Relaxed structures: P-3m1 SnS2(0001) on I-42d AgAlTe2(101)

11 cells of SnS2(0001) on 3 of AgAlTe2(101), with [1-100] along [010]; the film is strained by +1.2% and −0.1% in the plane and −0.3% along its normal. The learned potential PET-MAD placed the film on the substrate, for up to three pairs of terminations. DFT then relaxed up to 6 Å on each side of the interface, with the rest of the substrate held and the rest of the film rigid, and the same atoms of each slab alone.

The interface (24 Ag, 24 Al, 88 S, 44 Sn and 48 Te atoms), relaxed in r2SCAN+rVV10:
228
Lattice="6.3378 0 0 -3.1689 20.3958 0 0 0 57.6" pbc="T T F"
Te 1.656 1.178 6.558
Te 4.825 7.977 6.558
Te 1.656 14.775 6.558
Te 1.634 5.383 7.516
Te -1.535 12.182 7.516
Te 1.634 18.98 7.516
Al 2.753 3.091 7.81
Al -0.416 9.889 7.81
Al 2.753 16.688 7.81
Al 0.004 0.51 8.434
Al 3.173 7.308 8.434
Al 0.004 14.107 8.434
Te 4.884 2.64 9.164
Te 1.715 9.439 9.164
Te -1.454 16.238 9.164
Ag 0.147 4.862 9.812
Ag 3.316 11.66 9.812
Ag 0.147 18.459 9.812
Te 4.602 6.777 10.584
Te 1.433 13.576 10.584
Te -1.735 20.374 10.584
Ag 3.149 2.061 11.263
Ag -0.02 8.859 11.263
Ag 3.149 15.658 11.263
Te 1.584 4.203 12.105
Te -1.584 11.002 12.105
Te 1.584 17.8 12.105
Al 3.169 6.212 12.693
Al 0 13.011 12.693
Al 3.169 19.809 12.693
Te 4.882 1.482 13.393
Te 1.713 8.281 13.393
Te -1.456 15.079 13.393
Al 0 3.551 14.094
Al 3.169 10.35 14.094
Al 0 17.148 14.094
Te 4.753 5.56 14.682
Te 1.584 12.359 14.682
Te -1.584 19.157 14.682
Ag 3.169 0.89 15.496
Ag 0 7.689 15.496
Ag 3.169 14.488 15.496
Te 1.456 2.959 16.197
Te 4.625 9.758 16.197
Te 1.456 16.556 16.197
Ag 3.169 5.028 16.898
Ag 0 11.827 16.898
Ag 3.169 18.625 16.898
Te 4.753 0.358 17.713
Te 1.584 7.157 17.713
Te -1.584 13.956 17.713
Al 0 2.368 18.3
Al 3.169 9.166 18.3
Al 0 15.965 18.3
Te 4.882 4.436 19.001
Te 1.713 11.235 19.001
Te -1.456 18.034 19.001
Al 0 6.505 19.702
Al 3.169 13.304 19.702
Al 0 20.102 19.702
Te 1.584 1.716 20.289
Te 4.753 8.514 20.289
Te 1.584 15.313 20.289
Ag 3.169 3.845 21.103
Ag 0 10.643 21.103
Ag 3.169 17.442 21.103
Te 1.456 5.913 21.804
Te -1.713 12.712 21.804
Te 1.456 19.511 21.804
Ag 0 1.184 22.505
Ag 3.169 7.982 22.505
Ag 0 14.781 22.505
Te 4.791 3.343 23.288
Te 1.572 10.132 23.31
Te -1.567 16.942 23.312
Al 0.033 5.322 23.937
Al 3.182 12.098 23.919
Al 0.042 18.898 23.946
Te 1.77 0.619 24.541
Te 1.816 14.244 24.527
Te 4.947 7.427 24.592
Al 3.254 2.676 25.293
Al 0.06 9.501 25.363
Al 3.273 16.287 25.366
Te 1.685 4.734 25.917
Te -1.629 11.456 25.964
Te 1.641 18.307 25.978
Ag -0.307 13.874 26.098
Ag 6.038 0.465 26.264
Ag 2.852 7.262 26.293
Ag 0.015 3.341 27.46
Te -1.949 15.462 27.508
Te 4.149 1.897 27.553
Te 1.196 8.925 27.578
Ag -0.094 17.374 27.866
Ag 2.889 11.007 28.028
S 2.924 12.252 30.316
S 2.95 4.899 30.425
S -0.221 6.721 30.42
S 2.996 8.575 30.444
S -0.269 10.453 30.392
S -0.22 14.168 30.366
S 2.852 16.076 30.401
S -0.231 17.916 30.402
S 2.916 19.77 30.447
S 2.879 1.173 30.508
S -0.178 3.053 30.455
Sn 0.834 8.591 31.847
Sn 0.795 12.298 31.827
Sn 3.984 14.174 31.775
Sn 3.986 3.06 31.882
Sn 0.847 4.906 31.917
Sn 4.02 6.739 31.919
Sn 4.006 10.438 31.907
Sn 0.81 16.012 31.899
Sn -2.391 17.898 31.868
Sn 0.815 19.742 31.935
Sn 0.822 1.194 31.982
S 1.868 10.463 33.302
S -1.318 12.348 33.292
S 1.9 14.118 33.279
S -1.322 16.007 33.281
S 5.028 1.215 33.376
S 1.906 3.073 33.395
S 5.053 4.884 33.364
S 1.885 6.771 33.353
S -1.244 8.606 33.358
S 1.86 17.877 33.368
S -1.317 19.677 33.386
S 2.929 1.187 36.365
S -0.24 3.041 36.365
S 2.929 4.895 36.365
S -0.24 6.749 36.365
S 2.929 8.603 36.365
S -0.24 10.457 36.365
S 2.929 12.312 36.365
S -0.24 14.166 36.365
S 2.929 16.02 36.365
S -0.24 17.874 36.365
S 2.929 19.728 36.365
Sn 0.816 1.187 37.822
Sn 3.985 3.041 37.822
Sn 0.816 4.896 37.822
Sn 3.985 6.75 37.822
Sn 0.816 8.604 37.822
Sn 3.985 10.458 37.822
Sn 0.816 12.312 37.822
Sn 3.985 14.166 37.822
Sn 0.816 16.02 37.822
Sn -2.353 17.875 37.822
Sn 0.816 19.729 37.822
S 5.04 1.187 39.279
S 1.871 3.041 39.279
S 5.04 4.895 39.279
S 1.871 6.749 39.279
S -1.298 8.604 39.279
S 1.871 10.458 39.279
S -1.298 12.312 39.279
S 1.871 14.166 39.279
S -1.298 16.02 39.279
S 1.871 17.874 39.279
S -1.298 19.729 39.279
S 2.929 1.187 42.273
S -0.24 3.041 42.273
S 2.929 4.895 42.273
S -0.24 6.749 42.273
S 2.929 8.603 42.273
S -0.24 10.457 42.273
S 2.929 12.312 42.273
S -0.24 14.166 42.273
S 2.929 16.02 42.273
S -0.24 17.874 42.273
S 2.929 19.728 42.273
Sn 0.816 1.187 43.73
Sn 3.985 3.041 43.73
Sn 0.816 4.896 43.73
Sn 3.985 6.75 43.73
Sn 0.816 8.604 43.73
Sn 3.985 10.458 43.73
Sn 0.816 12.312 43.73
Sn 3.985 14.166 43.73
Sn 0.816 16.02 43.73
Sn -2.353 17.875 43.73
Sn 0.816 19.729 43.73
S 5.04 1.187 45.187
S 1.871 3.041 45.187
S 5.04 4.895 45.187
S 1.871 6.749 45.187
S -1.298 8.604 45.187
S 1.871 10.458 45.187
S -1.298 12.312 45.187
S 1.871 14.166 45.187
S -1.298 16.02 45.187
S 1.871 17.874 45.187
S -1.298 19.729 45.187
S 2.92 1.192 48.176
S -0.249 3.047 48.176
S 2.92 4.901 48.176
S -0.249 6.755 48.176
S 2.92 8.609 48.176
S -0.249 10.463 48.176
S 2.92 12.317 48.176
S -0.249 14.171 48.176
S 2.92 16.026 48.176
S -0.249 17.88 48.176
S 2.92 19.734 48.176
Sn 0.808 1.194 49.633
Sn 3.977 3.048 49.633
Sn 0.808 4.902 49.633
Sn 3.977 6.756 49.633
Sn 0.808 8.61 49.633
Sn 3.977 10.464 49.633
Sn 0.808 12.319 49.633
Sn 3.977 14.173 49.633
Sn 0.808 16.027 49.633
Sn -2.361 17.881 49.633
Sn 0.808 19.735 49.633
S 5.032 1.193 51.091
S 1.863 3.047 51.091
S 5.032 4.902 51.091
S 1.863 6.756 51.091
S -1.306 8.61 51.091
S 1.863 10.464 51.091
S -1.306 12.318 51.091
S 1.863 14.172 51.091
S -1.306 16.027 51.091
S 1.863 17.881 51.091
S -1.306 19.735 51.091

The strained slab of P-3m1 SnS2(0001) alone (88 S and 44 Sn atoms), relaxed in r2SCAN+rVV10:
132
Lattice="6.3378 0 0 -3.1689 20.3958 0 0 0 34.56" pbc="T T F"
S 2.921 1.201 6.965
S -0.246 3.053 6.965
S 2.923 4.907 6.965
S -0.246 6.762 6.967
S 2.924 8.615 6.964
S -0.246 10.469 6.965
S 2.923 12.324 6.966
S -0.247 14.178 6.967
S 2.922 16.034 6.966
S -0.246 17.888 6.966
S 2.922 19.741 6.964
Sn 0.81 1.2 8.423
Sn 3.98 3.054 8.422
Sn 0.812 4.907 8.422
Sn 3.981 6.761 8.421
Sn 0.813 8.616 8.422
Sn 3.981 10.468 8.422
Sn 0.811 12.323 8.422
Sn 3.979 14.18 8.423
Sn 0.81 16.033 8.423
Sn -2.358 17.888 8.422
Sn 0.811 19.743 8.422
S 5.035 1.199 9.88
S 1.866 3.053 9.88
S 5.037 4.908 9.879
S 1.869 6.763 9.879
S -1.3 8.614 9.876
S 1.868 10.47 9.879
S -1.303 12.323 9.877
S 1.866 14.178 9.879
S -1.303 16.033 9.879
S 1.866 17.889 9.879
S -1.302 19.742 9.879
S 2.913 1.197 12.871
S -0.256 3.052 12.871
S 2.913 4.906 12.871
S -0.256 6.76 12.871
S 2.913 8.614 12.871
S -0.256 10.468 12.871
S 2.913 12.322 12.871
S -0.256 14.177 12.871
S 2.913 16.031 12.871
S -0.256 17.885 12.871
S 2.913 19.739 12.871
Sn 0.8 1.198 14.328
Sn 3.969 3.052 14.328
Sn 0.8 4.906 14.328
Sn 3.969 6.76 14.328
Sn 0.8 8.615 14.328
Sn 3.969 10.469 14.328
Sn 0.8 12.323 14.328
Sn 3.969 14.177 14.328
Sn 0.8 16.031 14.328
Sn -2.369 17.885 14.328
Sn 0.8 19.74 14.328
S 5.024 1.198 15.785
S 1.855 3.052 15.785
S 5.024 4.906 15.785
S 1.855 6.76 15.785
S -1.314 8.614 15.785
S 1.855 10.468 15.785
S -1.314 12.323 15.785
S 1.855 14.177 15.785
S -1.314 16.031 15.785
S 1.855 17.885 15.785
S -1.314 19.739 15.785
S 2.913 1.197 18.779
S -0.256 3.052 18.779
S 2.913 4.906 18.779
S -0.256 6.76 18.779
S 2.913 8.614 18.779
S -0.256 10.468 18.779
S 2.913 12.322 18.779
S -0.256 14.177 18.779
S 2.913 16.031 18.779
S -0.256 17.885 18.779
S 2.913 19.739 18.779
Sn 0.8 1.198 20.236
Sn 3.969 3.052 20.236
Sn 0.8 4.906 20.236
Sn 3.969 6.76 20.236
Sn 0.8 8.615 20.236
Sn 3.969 10.469 20.236
Sn 0.8 12.323 20.236
Sn 3.969 14.177 20.236
Sn 0.8 16.031 20.236
Sn -2.369 17.885 20.236
Sn 0.8 19.74 20.236
S 5.024 1.198 21.693
S 1.855 3.052 21.693
S 5.024 4.906 21.693
S 1.855 6.76 21.693
S -1.314 8.614 21.693
S 1.855 10.468 21.693
S -1.314 12.323 21.693
S 1.855 14.177 21.693
S -1.314 16.031 21.693
S 1.855 17.885 21.693
S -1.314 19.739 21.693
S 2.903 1.203 24.682
S -0.265 3.057 24.682
S 2.903 4.912 24.682
S -0.266 6.766 24.682
S 2.903 8.62 24.682
S -0.265 10.474 24.682
S 2.903 12.328 24.682
S -0.265 14.182 24.682
S 2.903 16.037 24.682
S -0.265 17.891 24.682
S 2.903 19.745 24.682
Sn 0.792 1.204 26.139
Sn 3.961 3.058 26.139
Sn 0.792 4.913 26.139
Sn 3.961 6.767 26.139
Sn 0.792 8.621 26.139
Sn 3.961 10.475 26.139
Sn 0.792 12.329 26.139
Sn 3.961 14.184 26.139
Sn 0.792 16.038 26.139
Sn -2.377 17.892 26.139
Sn 0.792 19.746 26.139
S 5.015 1.204 27.596
S 1.847 3.058 27.596
S 5.015 4.912 27.596
S 1.847 6.767 27.596
S -1.322 8.621 27.596
S 1.847 10.475 27.596
S -1.322 12.329 27.596
S 1.847 14.183 27.596
S -1.322 16.038 27.596
S 1.847 17.892 27.596
S -1.322 19.746 27.596

The interface (24 Ag, 24 Al, 88 S, 44 Sn and 48 Te atoms), relaxed in r2SCAN+rVV10:
228
Lattice="6.3378 0 0 -3.1689 20.3958 0 0 0 60.48" pbc="T T F"
Te 4.115 3.923 7.84
Te 0.946 10.721 7.84
Te -2.223 17.52 7.84
Ag -0.236 2.425 8.657
Ag 2.932 9.223 8.657
Ag -0.236 16.022 8.657
Ag -0.379 5.281 9.31
Ag 2.79 12.079 9.31
Ag -0.379 18.878 9.31
Te 1.749 1.103 9.77
Te 4.918 7.901 9.77
Te 1.749 14.7 9.77
Al 3.259 3.264 10.187
Al 0.09 10.063 10.187
Al 3.259 16.861 10.187
Te 1.759 5.293 11.009
Te -1.41 12.092 11.009
Te 1.759 18.891 11.009
Al 0.016 0.611 11.688
Al 3.185 7.41 11.688
Al 0.016 14.209 11.688
Te 4.763 2.606 12.26
Te 1.594 9.405 12.26
Te -1.575 16.204 12.26
Ag 0 4.735 13.091
Ag 3.169 11.533 13.091
Ag 0 18.332 13.091
Te 1.456 0.005 13.792
Te 4.625 6.804 13.792
Te 1.456 13.602 13.792
Ag 3.169 2.074 14.493
Ag 0 8.873 14.493
Ag 3.169 15.671 14.493
Te 1.584 4.203 15.308
Te -1.584 11.002 15.308
Te 1.584 17.8 15.308
Al 3.169 6.212 15.895
Al 0 13.011 15.895
Al 3.169 19.809 15.895
Te 4.882 1.482 16.596
Te 1.713 8.281 16.596
Te -1.456 15.079 16.596
Al 0 3.551 17.297
Al 3.169 10.35 17.297
Al 0 17.148 17.297
Te 4.753 5.56 17.884
Te 1.584 12.359 17.884
Te -1.584 19.157 17.884
Ag 3.169 0.89 18.698
Ag 0 7.689 18.698
Ag 3.169 14.488 18.698
Te 1.456 2.959 19.399
Te 4.625 9.758 19.399
Te 1.456 16.556 19.399
Ag 3.169 5.028 20.1
Ag 0 11.827 20.1
Ag 3.169 18.625 20.1
Te 4.753 0.358 20.915
Te 1.584 7.157 20.915
Te -1.584 13.956 20.915
Al 0 2.368 21.502
Al 3.169 9.166 21.502
Al 0 15.965 21.502
Te 4.882 4.436 22.203
Te 1.713 11.235 22.203
Te -1.456 18.034 22.203
Al 0 6.505 22.904
Al 3.169 13.304 22.904
Al 0 20.102 22.904
Te 1.584 1.716 23.491
Te 4.753 8.514 23.491
Te 1.584 15.313 23.491
Ag -0.011 10.659 24.344
Ag 3.171 3.852 24.359
Ag 3.165 17.452 24.352
Te 1.447 5.946 25.006
Te -1.736 12.743 25.01
Te 1.444 19.544 25.009
Ag 0.219 1.009 25.816
Ag 3.37 7.83 25.815
Ag 0.197 14.616 25.804
Te 4.925 3.222 26.42
Te 1.705 10.021 26.428
Te -1.43 16.827 26.419
Al -0.001 5.378 27.128
Al 3.125 12.174 27.112
Al -0.004 18.973 27.131
Al 2.784 2.774 27.753
Al -0.433 9.588 27.775
Al 2.769 16.372 27.752
Te 1.66 0.49 28.122
Te 4.811 7.284 28.113
Te 1.633 14.092 28.11
Te 1.741 4.748 28.929
Te -1.536 11.533 28.96
Te 1.69 18.309 28.96
S 0.023 0.453 32.011
S 3.194 2.32 32.017
S -0.007 4.166 32.047
S 0.051 7.879 32.043
S 3.213 9.707 32.042
S 3.228 13.429 32.018
S 0.051 15.273 32.002
S 3.234 17.125 32.017
S 0.005 19.014 32.019
S 3.216 6.03 32.056
S 0.092 11.567 32.057
Sn 1.095 17.136 33.444
Sn 4.251 0.459 33.472
Sn 1.076 2.303 33.469
Sn 4.255 4.164 33.519
Sn 1.092 6.02 33.494
Sn 4.272 7.872 33.511
Sn 1.12 9.72 33.529
Sn 4.283 11.575 33.477
Sn 1.12 13.434 33.493
Sn -2.055 15.282 33.482
Sn -2.078 18.998 33.49
S 2.14 0.467 34.937
S 5.311 2.288 34.949
S 2.132 4.152 34.943
S -1.003 13.432 34.936
S 2.158 15.298 34.928
S -0.998 17.138 34.93
S 2.14 18.984 34.917
S 5.329 6.024 34.968
S 2.155 7.859 34.972
S -1.012 9.732 34.957
S 2.188 11.589 34.959
S 0.038 0.452 37.956
S 3.207 2.306 37.956
S 0.038 4.16 37.956
S 3.207 6.014 37.956
S 0.038 7.868 37.956
S 3.207 9.722 37.956
S 0.038 11.576 37.956
S 3.207 13.431 37.956
S 0.038 15.285 37.956
S 3.207 17.139 37.956
S 0.038 18.993 37.956
Sn 4.262 0.452 39.413
Sn 1.093 2.306 39.413
Sn 4.262 4.16 39.413
Sn 1.093 6.015 39.413
Sn 4.262 7.869 39.413
Sn 1.093 9.723 39.413
Sn 4.262 11.577 39.413
Sn 1.093 13.431 39.413
Sn -2.075 15.285 39.413
Sn 1.093 17.14 39.413
Sn -2.075 18.994 39.413
S 2.149 0.452 40.87
S 5.318 2.306 40.87
S 2.149 4.16 40.87
S 5.318 6.014 40.87
S 2.149 7.869 40.87
S -1.02 9.723 40.87
S 2.149 11.577 40.87
S -1.02 13.431 40.87
S 2.149 15.285 40.87
S -1.02 17.139 40.87
S 2.149 18.994 40.87
S 0.038 0.452 43.864
S 3.207 2.306 43.864
S 0.038 4.16 43.864
S 3.207 6.014 43.864
S 0.038 7.868 43.864
S 3.207 9.722 43.864
S 0.038 11.576 43.864
S 3.207 13.431 43.864
S 0.038 15.285 43.864
S 3.207 17.139 43.864
S 0.038 18.993 43.864
Sn 4.262 0.452 45.322
Sn 1.093 2.306 45.322
Sn 4.262 4.16 45.322
Sn 1.093 6.015 45.322
Sn 4.262 7.869 45.322
Sn 1.093 9.723 45.322
Sn 4.262 11.577 45.322
Sn 1.093 13.431 45.322
Sn -2.075 15.285 45.322
Sn 1.093 17.14 45.322
Sn -2.075 18.994 45.322
S 2.149 0.452 46.778
S 5.318 2.306 46.778
S 2.149 4.16 46.778
S 5.318 6.014 46.778
S 2.149 7.869 46.778
S -1.02 9.723 46.778
S 2.149 11.577 46.778
S -1.02 13.431 46.778
S 2.149 15.285 46.778
S -1.02 17.139 46.778
S 2.149 18.994 46.778
S 0.028 0.457 49.768
S 3.197 2.312 49.768
S 0.028 4.166 49.768
S 3.197 6.02 49.768
S 0.028 7.874 49.768
S 3.197 9.728 49.768
S 0.028 11.582 49.768
S 3.197 13.437 49.768
S 0.028 15.291 49.768
S 3.197 17.145 49.768
S 0.028 18.999 49.768
Sn 4.254 0.458 51.224
Sn 1.085 2.313 51.224
Sn 4.254 4.167 51.224
Sn 1.085 6.021 51.224
Sn 4.254 7.875 51.224
Sn 1.086 9.729 51.224
Sn 4.254 11.583 51.224
Sn 1.085 13.438 51.224
Sn -2.083 15.292 51.224
Sn 1.085 17.146 51.224
Sn -2.083 19 51.224
S 2.14 0.458 52.682
S 5.309 2.312 52.682
S 2.14 4.167 52.682
S 5.309 6.021 52.682
S 2.14 7.875 52.682
S -1.029 9.729 52.682
S 2.14 11.583 52.682
S -1.029 13.437 52.682
S 2.14 15.292 52.682
S -1.029 17.146 52.682
S 2.14 19 52.682
